Relaxed crystal structures

Cu2NbO4F (P4/nmm), relaxed in r2SCAN:
{"group": "P4/nmm", "origin": 2, "cell": {"a": 3.852, "c": 12.719}, "sites": [["Cu", "4f", 0.75, 0.25, 0.1209], ["Nb", "2c", 0.25, 0.25, 0.3349], ["O", "2c", 0.25, 0.25, 0.146], ["O", "2c", 0.25, 0.25, 0.897], ["O", "4f", 0.75, 0.25, 0.3098], ["F", "2c", 0.25, 0.25, 0.4805]]}

Cu2NbO4F (P21/c), relaxed in r2SCAN:
{"group": "P2_1/n", "cell": {"a": 10.672, "b": 5.162, "c": 6.931, "beta": 109.57}, "sites": [["Cu", "2a", 0, 0, 0], ["Cu", "2d", 0, 0, 0.5], ["Cu", "4e", 0.8819, 0.4676, 0.299], ["Nb", "4e", 0.1291, 0.5435, 0.2295], ["O", "4e", 0.023, 0.8368, 0.2619], ["O", "4e", 0.9259, 0.342, 0.0564], ["O", "4e", 0.0753, 0.3555, 0.4353], ["O", "4e", 0.206, 0.2047, 0.1627], ["F", "4e", 0.7913, 0.0991, 0.3252]]}

Cu2NbO4F (Pma2), relaxed in r2SCAN:
{"group": "Pma2", "cell": {"a": 5.299, "b": 10.046, "c": 3.905}, "sites": [["Cu", "2c", 0.25, 0.0974, 0], ["Cu", "2c", 0.25, 0.8919, 0.4964], ["Nb", "2c", 0.25, 0.3408, 0.6793], ["O", "2a", 0, 0, 0.2551], ["O", "2c", 0.25, 0.3596, 0.2176], ["O", "4d", 0.003, 0.2061, 0.7369], ["F", "2b", 0, 0.5, 0.7251]]}

Cu2NbO4F (C2), relaxed in r2SCAN:
{"group": "C2", "cell": {"a": 99.35, "b": 5.277, "c": 3.84, "beta": 90.27}, "sites": [["Cu", "4c", 0.0108, 0, 0.2505], ["Cu", "4c", 0.0108, 0.5, 0.7521], ["Cu", "4c", 0.0319, 0.0001, 0.7547], ["Cu", "4c", 0.0319, 0.5001, 0.2531], ["Cu", "4c", 0.0534, 0.0005, 0.2554], ["Cu", "4c", 0.0534, 0.5006, 0.7573], ["Cu", "4c", 0.0745, 0.0014, 0.76], ["Cu", "4c", 0.0746, 0.5011, 0.2589], ["Cu", "4c", 0.0954, 0.5042, 0.757], ["Cu", "4c", 0.0967, 0.0018, 0.2498], ["Nb", "4c", 0.1204, 0.4977, 0.4501], ["Nb", "4c", 0.1518, 0.9989, 0.4491], ["Nb", "4c", 0.1777, 0.4986, 0.4528], ["Nb", "4c", 0.2087, 0.9988, 0.4566], ["Nb", "4c", 0.2346, 0.4988, 0.4586], ["O", "2a", 0, 0.25, 0], ["O", "2a", 0, 0.75, 0], ["O", "4c", 0.0213, 0.2501, 0.5025], ["O", "4c", 0.0213, 0.7501, 0.5027], ["O", "4c", 0.0426, 0.2503, 0.0049], ["O", "4c", 0.0426, 0.7503, 0.0056], ["O", "4c", 0.0639, 0.251, 0.5071], ["O", "4c", 0.064, 0.7507, 0.5084], ["O", "4c", 0.0852, 0.25, 0.0093], ["O", "4c", 0.0853, 0.7539, 0.0119], ["O", "4c", 0.1061, 0.2595, 0.4951], ["O", "4c", 0.1069, 0.7499, 0.4943], ["O", "4c", 0.1227, 0.5048, 0.978], ["O", "4c", 0.1492, 0.9848, 0.9783], ["O", "4c", 0.1619, 0.297, 0.4779], ["O", "4c", 0.1675, 0.7964, 0.479], ["O", "4c", 0.1803, 0.4857, 0.9825], ["O", "4c", 0.2061, 0.9854, 0.9857], ["O", "4c", 0.2188, 0.2975, 0.4849], ["O", "4c", 0.2244, 0.7974, 0.4858], ["O", "4c", 0.2371, 0.4852, 0.9892], ["F", "4c", 0.1335, 0.1868, 0.4827], ["F", "4c", 0.1388, 0.6881, 0.4849], ["F", "4c", 0.1901, 0.1778, 0.4906], ["F", "4c", 0.1963, 0.6781, 0.4913], ["F", "4c", 0.2469, 0.1777, 0.4994]]}

NbO2F (Pc), relaxed in r2SCAN:
{"group": "Pc", "cell": {"a": 3.806, "b": 5.581, "c": 5.596, "beta": 90.04}, "sites": [["Nb", "2a", 0.97, 0.2255, 0], ["O", "2a", 0.4911, 0.2769, 0.9909], ["O", "2a", 0.9886, 0.0262, 0.2711], ["F", "2a", -0.0042, 0.5303, 0.2127]]}

Cu2NbO4F (C2), relaxed in r2SCAN:
{"group": "C2", "cell": {"a": 22.809, "b": 3.916, "c": 4.099, "beta": 94.48}, "sites": [["Cu", "4c", 0.0554, 0, 0.2261], ["Cu", "4c", 0.0565, 0.5095, 0.7225], ["Nb", "4c", 0.1941, 0.6666, 0.3899], ["O", "2a", 0, 0.3125, 0], ["O", "2b", 0, 0.8102, 0.5], ["O", "4c", 0.1099, 0.675, 0.4224], ["O", "4c", 0.1957, 0.6714, 0.963], ["O", "4c", 0.2132, 0.1697, 0.4713], ["F", "4c", 0.1064, 0.1678, 0.9186]]}

Cu2NbO4F (Cmc21), relaxed in r2SCAN:
{"group": "Cmc2_1", "cell": {"a": 3.741, "b": 10.041, "c": 10.464}, "sites": [["Nb", "4a", 0, 0.1643, 0.258], ["Cu", "4a", 0, 0.105, 0.5382], ["Cu", "4a", 0, 0.1761, 0.9431], ["O", "4a", 0, 0.7235, 0.2775], ["O", "4a", 0, 0.0722, 0.1035], ["O", "4a", 0, 0.0214, 0.3634], ["O", "4a", 0, 0.2703, 0.4468], ["F", "4a", 0, 0.3457, 0.1377]]}

Cu2NbO4F (C2), relaxed in r2SCAN:
{"group": "C2", "cell": {"a": 100.005, "b": 5.287, "c": 3.797, "beta": 90.39}, "sites": [["Cu", "4c", 0.0108, 0, 0.2512], ["Cu", "4c", 0.0108, 0.5, 0.7527], ["Cu", "4c", 0.0319, 0.0003, 0.7564], ["Cu", "4c", 0.0319, 0.5004, 0.255], ["Cu", "4c", 0.0535, 0.0011, 0.2585], ["Cu", "4c", 0.0535, 0.5009, 0.7606], ["Cu", "4c", 0.0746, 0.0011, 0.7631], ["Cu", "4c", 0.0747, 0.503, 0.2642], ["Cu", "4c", 0.096, 0.5003, 0.7754], ["Cu", "4c", 0.0964, 0.0078, 0.2541], ["Nb", "4c", 0.1232, 0.4135, 0.4692], ["Nb", "4c", 0.1523, 0.968, 0.4599], ["Nb", "4c", 0.1782, 0.4668, 0.4658], ["Nb", "4c", 0.2088, 0.9656, 0.4698], ["Nb", "4c", 0.2347, 0.4654, 0.4727], ["O", "2a", 0, 0.25, 0], ["O", "2a", 0, 0.75, 0], ["O", "4c", 0.0213, 0.2502, 0.5035], ["O", "4c", 0.0214, 0.7501, 0.5041], ["O", "4c", 0.0427, 0.2506, 0.0071], ["O", "4c", 0.0427, 0.7506, 0.0082], ["O", "4c", 0.064, 0.2515, 0.5105], ["O", "4c", 0.0641, 0.7514, 0.5123], ["O", "4c", 0.0851, 0.2516, 0.0139], ["O", "4c", 0.0857, 0.754, 0.0168], ["O", "4c", 0.1057, 0.2585, 0.5071], ["F", "4c", 0.1066, 0.7503, 0.5055], ["O", "4c", 0.1213, 0.4952, 0.9816], ["O", "4c", 0.15, 0.9331, 0.9756], ["O", "4c", 0.1622, 0.2637, 0.4763], ["O", "4c", 0.1682, 0.7616, 0.4799], ["O", "4c", 0.1808, 0.4439, 0.9821], ["O", "4c", 0.2061, 0.9466, 0.9863], ["O", "4c", 0.2189, 0.262, 0.4871], ["O", "4c", 0.2246, 0.7619, 0.4887], ["O", "4c", 0.2374, 0.4485, 0.9918], ["O", "4c", 0.1337, 0.1407, 0.4699], ["F", "4c", 0.1394, 0.6435, 0.4856], ["F", "4c", 0.1904, 0.1397, 0.4879], ["F", "4c", 0.1966, 0.6396, 0.4888], ["F", "4c", 0.2468, 0.1412, 0.4991]]}

Cu2NbO4F (Pnnm), relaxed in r2SCAN:
{"group": "Pnnm", "cell": {"a": 9.653, "b": 10.844, "c": 3.808}, "sites": [["Nb", "4g", 0.1566, 0.9423, 0], ["Cu", "4g", 0.1516, 0.5905, 0], ["Cu", "4g", 0.1718, 0.2363, 0], ["O", "4g", 0.7469, 0.2051, 0], ["O", "4g", 0.0241, 0.1134, 0], ["F", "4g", 0.0421, 0.3694, 0], ["O", "4g", 0.3015, 0.0977, 0], ["O", "4g", 0.3138, 0.4799, 0]]}

Cu2NbO4F (P21/c), relaxed in r2SCAN:
{"group": "P2_1/c", "cell": {"a": 5.359, "b": 14.59, "c": 5.419, "beta": 117.17}, "sites": [["Cu", "4e", 0.1035, 0.0654, 0.213], ["Cu", "4e", 0.3862, 0.0586, 0.7731], ["Nb", "4e", 0.2341, 0.6865, 0.9613], ["O", "4e", 0.0121, 0.103, 0.5153], ["O", "4e", 0.0764, 0.7031, 0.5769], ["O", "4e", 0.2512, 0.5037, 0.502], ["O", "4e", 0.4691, 0.1073, 0.484], ["F", "4e", 0.4738, 0.7005, 0.4066]]}

Cu2NbO4F (P21/c), relaxed in r2SCAN+U+rVV10:
{"group": "P2_1/c", "cell": {"a": 5.366, "b": 14.45, "c": 5.425, "beta": 117.31}, "sites": [["Cu", "4e", 0.1013, 0.0666, 0.2101], ["Cu", "4e", 0.3859, 0.0589, 0.7739], ["Nb", "4e", 0.2345, 0.6865, 0.9608], ["O", "4e", 0.0094, 0.1023, 0.5148], ["O", "4e", 0.0752, 0.7026, 0.5755], ["O", "4e", 0.2516, 0.5037, 0.503], ["O", "4e", 0.4676, 0.1079, 0.4833], ["F", "4e", 0.4732, 0.6995, 0.4078]]}
